Relaxed structures from a DFT study of Hf(HN(CH3)2)(N(CH3)2)3(NH2) adsorbed on Hf/N-terminated HfN(100)

They can include metastable forms and reference structures, such as a clean host or a free molecule. Learned potentials proposed many of the starting structures, and made any amorphous part.

A slab (C8H27Hf61N65), relaxed in rev-vdW-DF2 with the first 60 atoms held:
161
Lattice="13.205 0 0 -6.2141 11.6514 0 0 0 27.5" pbc="T T F"
N 0.01 0 6
Hf 8.166 0.388 6
N 3.117 0.777 6
Hf 11.273 1.165 6
N 6.224 1.554 6
Hf 1.175 1.942 6
N 9.331 2.33 6
Hf 4.282 2.719 6
N -0.767 3.107 6
Hf 7.389 3.495 6
N 2.34 3.884 6
Hf 10.496 4.272 6
N 5.447 4.661 6
Hf 0.398 5.049 6
N 8.554 5.437 6
Hf 3.505 5.826 6
N -1.544 6.214 6
Hf 6.613 6.603 6
N 1.563 6.991 6
Hf -3.485 7.379 6
N 4.671 7.768 6
Hf -0.378 8.156 6
N 7.778 8.544 6
Hf 2.729 8.933 6
N -2.32 9.321 6
Hf 5.836 9.71 6
N 0.787 10.098 6
Hf -4.262 10.486 6
N 3.894 10.875 6
Hf -1.155 11.263 6
Hf 0.01 0 8.265
N 8.166 0.388 8.265
Hf 3.117 0.777 8.265
N 11.273 1.165 8.265
Hf 6.224 1.554 8.265
N 1.175 1.942 8.265
Hf 9.331 2.33 8.265
N 4.282 2.719 8.265
Hf -0.767 3.107 8.265
N 7.389 3.495 8.265
Hf 2.34 3.884 8.265
N 10.496 4.272 8.265
Hf 5.447 4.661 8.265
N 0.398 5.049 8.265
Hf 8.554 5.437 8.265
N 3.505 5.826 8.265
Hf -1.544 6.214 8.265
N 6.613 6.603 8.265
Hf 1.563 6.991 8.265
N -3.485 7.379 8.265
Hf 4.671 7.768 8.265
N -0.378 8.156 8.265
Hf 7.778 8.544 8.265
N 2.729 8.933 8.265
Hf -2.32 9.321 8.265
N 5.836 9.71 8.265
Hf 0.787 10.098 8.265
N -4.262 10.486 8.265
Hf 3.894 10.875 8.265
N -1.155 11.263 8.265
Hf 8.161 0.388 10.526
Hf 11.277 1.163 10.527
Hf 1.176 1.942 10.524
Hf 4.295 2.74 10.529
Hf 7.38 3.527 10.536
Hf 10.476 4.284 10.53
Hf 0.401 5.046 10.528
Hf 3.537 5.836 10.53
Hf -3.518 7.373 10.531
Hf -0.38 8.159 10.528
Hf 2.744 8.923 10.53
Hf 5.841 9.676 10.528
Hf -4.276 10.465 10.531
Hf -1.154 11.263 10.522
N 3.118 0.777 10.573
N 6.227 1.564 10.561
N 9.326 2.336 10.565
N -0.775 3.111 10.562
N 2.349 3.891 10.562
N 5.449 4.664 10.572
N 8.556 5.437 10.566
N -1.551 6.217 10.558
N 1.572 6.989 10.568
N 4.668 7.769 10.57
N 7.776 8.542 10.57
N -2.329 9.314 10.563
N 0.794 10.093 10.564
N 3.899 10.868 10.567
N -6.207 11.64 10.562
Hf 6.616 6.6 10.696
Hf 0.008 0.021 12.706
Hf 3.115 0.778 12.711
Hf 6.227 1.53 12.703
Hf 9.339 2.315 12.708
Hf -0.76 3.103 12.709
Hf 2.319 3.877 12.707
Hf -1.528 6.212 12.701
Hf 1.543 6.993 12.708
Hf -2.299 9.331 12.704
Hf 0.784 10.099 12.718
Hf 3.881 10.89 12.706
N 4.271 2.701 12.822
N 7.399 3.454 12.816
N 10.523 4.254 12.81
N 3.477 5.822 12.798
N -3.449 7.396 12.8
N 2.715 8.941 12.829
N 5.826 9.736 12.79
N -4.252 10.505 12.826
N 8.166 0.387 12.86
N 11.273 1.163 12.861
N 1.179 1.939 12.859
Hf 5.432 4.643 12.883
N 0.398 5.048 12.864
Hf 8.582 5.421 12.866
N 6.617 6.602 12.928
Hf 4.656 7.78 12.88
N -0.38 8.157 12.862
Hf 7.787 8.565 12.882
N -1.159 11.266 12.855
H -2.794 6.789 15.02
Hf 6.716 6.559 15.077
H 6.426 2.847 15.222
N 5.24 4.631 15.198
N 8.813 5.382 15.2
H 3.385 5.705 15.221
N 4.799 7.707 15.157
N 7.66 8.708 15.222
H 5.902 9.939 15.17
H 7.934 3.462 15.361
H 9.709 3.457 15.415
H -2.289 5.114 15.362
H 3.233 3.968 15.478
H -3.501 8.192 15.544
H -3.834 9.938 15.532
H 7.411 10.808 15.475
C -3.059 5.884 15.581
H 3.964 7.274 15.557
H 4.829 8.638 15.58
H 4.749 2.627 15.724
C 8.794 4.012 15.729
C 3.876 4.854 15.7
C 6.865 9.857 15.683
C 5.606 3.325 15.773
C -4.228 8.946 15.836
H -2.965 6.118 16.662
H 5.909 3.379 16.845
H 8.79 3.971 16.842
H 3.839 4.971 16.805
H 6.705 9.84 16.783
H -4.283 8.958 16.946
N 6.563 6.314 17.542
H 6.269 5.329 17.565
H 4.545 6.943 17.729
H 8.583 5.771 17.858
H 5.765 8.171 18.139
C 5.512 7.105 18.215
C 7.823 6.42 18.303
H 8.18 7.457 18.261
H 5.432 6.837 19.284
H 7.681 6.142 19.364

A slab (C8H27Hf61N65), relaxed in rev-vdW-DF2 with the first 60 atoms held:
161
Lattice="13.205 0 0 -6.2141 11.6514 0 0 0 27.5" pbc="T T F"
N 0.01 0 6
Hf 8.166 0.388 6
N 3.117 0.777 6
Hf 11.273 1.165 6
N 6.224 1.554 6
Hf 1.175 1.942 6
N 9.331 2.33 6
Hf 4.282 2.719 6
N -0.767 3.107 6
Hf 7.389 3.495 6
N 2.34 3.884 6
Hf 10.496 4.272 6
N 5.447 4.661 6
Hf 0.398 5.049 6
N 8.554 5.437 6
Hf 3.505 5.826 6
N -1.544 6.214 6
Hf 6.613 6.603 6
N 1.563 6.991 6
Hf -3.485 7.379 6
N 4.671 7.768 6
Hf -0.378 8.156 6
N 7.778 8.544 6
Hf 2.729 8.933 6
N -2.32 9.321 6
Hf 5.836 9.71 6
N 0.787 10.098 6
Hf -4.262 10.486 6
N 3.894 10.875 6
Hf -1.155 11.263 6
Hf 0.01 0 8.265
N 8.166 0.388 8.265
Hf 3.117 0.777 8.265
N 11.273 1.165 8.265
Hf 6.224 1.554 8.265
N 1.175 1.942 8.265
Hf 9.331 2.33 8.265
N 4.282 2.719 8.265
Hf -0.767 3.107 8.265
N 7.389 3.495 8.265
Hf 2.34 3.884 8.265
N 10.496 4.272 8.265
Hf 5.447 4.661 8.265
N 0.398 5.049 8.265
Hf 8.554 5.437 8.265
N 3.505 5.826 8.265
Hf -1.544 6.214 8.265
N 6.613 6.603 8.265
Hf 1.563 6.991 8.265
N -3.485 7.379 8.265
Hf 4.671 7.768 8.265
N -0.378 8.156 8.265
Hf 7.778 8.544 8.265
N 2.729 8.933 8.265
Hf -2.32 9.321 8.265
N 5.836 9.71 8.265
Hf 0.787 10.098 8.265
N -4.262 10.486 8.265
Hf 3.894 10.875 8.265
N -1.155 11.263 8.265
Hf 8.164 0.39 10.53
Hf 11.289 1.155 10.531
Hf 1.179 1.91 10.528
Hf 4.269 2.699 10.529
Hf 7.391 3.496 10.523
Hf 10.491 4.271 10.525
Hf 0.402 5.046 10.525
Hf 3.505 5.826 10.525
Hf 6.627 6.624 10.527
Hf -3.492 7.41 10.535
Hf -0.398 8.168 10.534
Hf 2.73 8.93 10.528
Hf 5.866 9.721 10.529
Hf -1.187 11.256 10.53
N 0.008 0.001 10.573
N 3.115 0.774 10.569
N 6.215 1.547 10.562
N 9.338 2.325 10.565
N -0.762 3.1 10.568
N 2.337 3.872 10.561
N 5.448 4.662 10.572
N 8.558 5.448 10.561
N -1.548 6.219 10.571
N 1.555 6.994 10.563
N 4.68 7.776 10.562
N 7.779 8.548 10.564
N -2.319 9.321 10.573
N 0.779 10.101 10.553
N 3.902 10.872 10.569
Hf -4.258 10.482 10.696
Hf 6.245 1.563 12.703
Hf 9.328 2.332 12.718
Hf -0.778 3.121 12.708
Hf 2.337 3.905 12.704
Hf 5.444 4.661 12.709
Hf 8.558 5.42 12.704
Hf -1.535 6.194 12.714
Hf 1.57 6.987 12.712
Hf 4.653 7.762 12.708
Hf 0.798 10.094 12.699
Hf 3.871 10.877 12.71
N 11.258 1.172 12.832
N 1.165 1.966 12.795
N 4.292 2.737 12.827
N 6.6 6.587 12.808
N -3.471 7.339 12.822
N -0.354 8.136 12.818
N 5.809 9.706 12.8
N -1.126 11.28 12.794
Hf 13.196 0.009 12.88
N 8.164 0.391 12.862
Hf 3.127 0.8 12.873
N 7.386 3.499 12.856
N 10.496 4.27 12.858
N 0.399 5.045 12.857
N 3.51 5.823 12.858
Hf 7.772 8.529 12.869
N 2.727 8.932 12.865
Hf -2.296 9.298 12.873
N -4.258 10.488 12.931
H -0.317 10.59 14.906
Hf -4.153 10.426 15.082
N 3 0.927 15.204
H 1.263 2.179 15.173
H 8.945 6.799 15.213
N 7.607 8.474 15.186
N -6.073 11.576 15.171
H 5.604 7.751 15.321
H 0.004 8.868 15.309
N -2.06 9.396 15.256
H 5.73 9.513 15.283
H 7.213 6.389 15.372
H 5.012 0.318 15.523
H 4.759 2.082 15.537
H 2.785 3.023 15.512
H -1.994 7.248 15.496
C -0.653 9.737 15.519
H 6.297 11.116 15.543
H 0.128 0.86 15.586
C 2.224 2.075 15.685
C 7.993 7.125 15.654
C 6.225 8.616 15.666
C 4.32 1.102 15.826
C -2.279 8.174 16.048
H -3.323 8.07 16.356
H -0.477 10.016 16.581
H 2.051 2.042 16.789
H 8.089 7.072 16.762
H 6.155 8.597 16.773
H 4.262 1.107 16.937
H -1.674 8.187 16.974
H 2.008 0.12 17.459
N -4.185 10.747 17.547
H 6.914 10.707 17.728
H -2.085 10.694 17.821
H 7.755 9.247 18.311
C -5.409 10.344 18.265
C -2.997 10.402 18.352
H -2.977 9.316 18.512
H -5.423 10.739 19.297
H -3.021 10.898 19.339

A slab (C8H27Hf61N65), relaxed in rev-vdW-DF2 with the first 60 atoms held:
161
Lattice="13.205 0 0 -6.2141 11.6514 0 0 0 27.5" pbc="T T F"
N 0.01 0 6
Hf 8.166 0.388 6
N 3.117 0.777 6
Hf 11.273 1.165 6
N 6.224 1.554 6
Hf 1.175 1.942 6
N 9.331 2.33 6
Hf 4.282 2.719 6
N -0.767 3.107 6
Hf 7.389 3.495 6
N 2.34 3.884 6
Hf 10.496 4.272 6
N 5.447 4.661 6
Hf 0.398 5.049 6
N 8.554 5.437 6
Hf 3.505 5.826 6
N -1.544 6.214 6
Hf 6.613 6.603 6
N 1.563 6.991 6
Hf -3.485 7.379 6
N 4.671 7.768 6
Hf -0.378 8.156 6
N 7.778 8.544 6
Hf 2.729 8.933 6
N -2.32 9.321 6
Hf 5.836 9.71 6
N 0.787 10.098 6
Hf -4.262 10.486 6
N 3.894 10.875 6
Hf -1.155 11.263 6
Hf 0.01 0 8.265
N 8.166 0.388 8.265
Hf 3.117 0.777 8.265
N 11.273 1.165 8.265
Hf 6.224 1.554 8.265
N 1.175 1.942 8.265
Hf 9.331 2.33 8.265
N 4.282 2.719 8.265
Hf -0.767 3.107 8.265
N 7.389 3.495 8.265
Hf 2.34 3.884 8.265
N 10.496 4.272 8.265
Hf 5.447 4.661 8.265
N 0.398 5.049 8.265
Hf 8.554 5.437 8.265
N 3.505 5.826 8.265
Hf -1.544 6.214 8.265
N 6.613 6.603 8.265
Hf 1.563 6.991 8.265
N -3.485 7.379 8.265
Hf 4.671 7.768 8.265
N -0.378 8.156 8.265
Hf 7.778 8.544 8.265
N 2.729 8.933 8.265
Hf -2.32 9.321 8.265
N 5.836 9.71 8.265
Hf 0.787 10.098 8.265
N -4.262 10.486 8.265
Hf 3.894 10.875 8.265
N -1.155 11.263 8.265
Hf 8.168 0.39 10.523
Hf 11.272 1.167 10.529
Hf 1.18 1.944 10.528
Hf 4.28 2.718 10.523
Hf 7.399 3.512 10.524
Hf 10.489 4.304 10.531
Hf 0.383 5.062 10.533
Hf 3.507 5.824 10.528
Hf 6.642 6.61 10.533
Hf -0.396 8.145 10.527
Hf 2.731 8.937 10.527
Hf 5.855 9.701 10.532
Hf -4.261 10.466 10.534
Hf -1.16 11.257 10.528
N 0.014 0 10.557
N 3.115 0.769 10.575
N 6.227 1.559 10.573
N 9.335 2.342 10.567
N -0.772 3.115 10.568
N 2.334 3.889 10.568
N 5.455 4.667 10.567
N 8.552 5.434 10.558
N -1.541 6.214 10.568
N 1.563 6.994 10.56
Hf -3.491 7.371 10.646
N 4.68 7.765 10.568
N 7.777 8.546 10.565
N -2.328 9.309 10.594
N 0.783 10.093 10.558
N 3.903 10.872 10.565
Hf 0.007 0.008 12.707
Hf 3.117 0.796 12.728
Hf 6.224 1.549 12.718
Hf 9.331 2.314 12.709
Hf -0.761 3.102 12.709
Hf 2.345 3.884 12.717
Hf 5.433 4.653 12.709
Hf 1.574 6.994 12.707
Hf 4.662 7.769 12.709
Hf 0.81 10.109 12.702
Hf 3.893 10.88 12.713
N 7.382 3.483 12.807
N 10.503 4.257 12.814
N 0.413 5.044 12.827
N 6.593 6.6 12.822
N -0.342 8.173 12.805
Hf -2.293 9.355 12.78
N 5.822 9.72 12.824
N -4.269 10.517 12.805
N 8.169 0.395 12.857
N 11.273 1.169 12.861
N 1.177 1.946 12.861
N 4.287 2.721 12.853
Hf 8.554 5.432 12.861
N 3.507 5.826 12.86
Hf -1.528 6.225 12.869
Hf 7.771 8.561 12.857
N 2.734 8.937 12.861
N -1.144 11.27 12.858
N -3.488 7.384 12.961
N 8.565 5.552 15.075
N -1.478 6.198 15.171
N 7.733 8.664 15.183
H 6.705 10.534 15.223
H 10.828 4.269 15.327
H 0.652 6.19 15.313
Hf -3.459 7.423 15.327
H -0.108 7.815 15.288
H -0.701 9.839 15.316
H -4.718 10.667 15.262
H 7.61 5.606 15.44
H 6.413 6.991 15.401
H -0.61 4.282 15.52
H 5.62 8.576 15.466
H 9.002 4.801 15.619
H -2.977 10.134 15.632
C 7.639 10.065 15.619
C -1.544 4.845 15.75
C -0.224 6.791 15.659
C 6.539 8.019 15.76
C -1.098 10.014 16.328
N -2.514 9.59 16.38
H -0.99 11.09 16.557
H 7.568 10.154 16.72
H -0.166 6.798 16.764
H -1.643 4.869 16.851
H 6.567 8.017 16.867
H -0.509 9.434 17.052
N -3.575 6.933 17.399
H 7.685 6.074 17.457
C -3.094 10.028 17.677
H -3.285 11.114 17.679
H -1.652 7.662 17.908
H -4.018 9.476 17.879
C 8.591 6.171 18.067
H 8.928 5.144 18.339
C -2.482 7.086 18.339
H -2.382 9.804 18.48
H -2.069 6.104 18.659
H 8.287 6.656 19.021
H -2.8 7.599 19.273
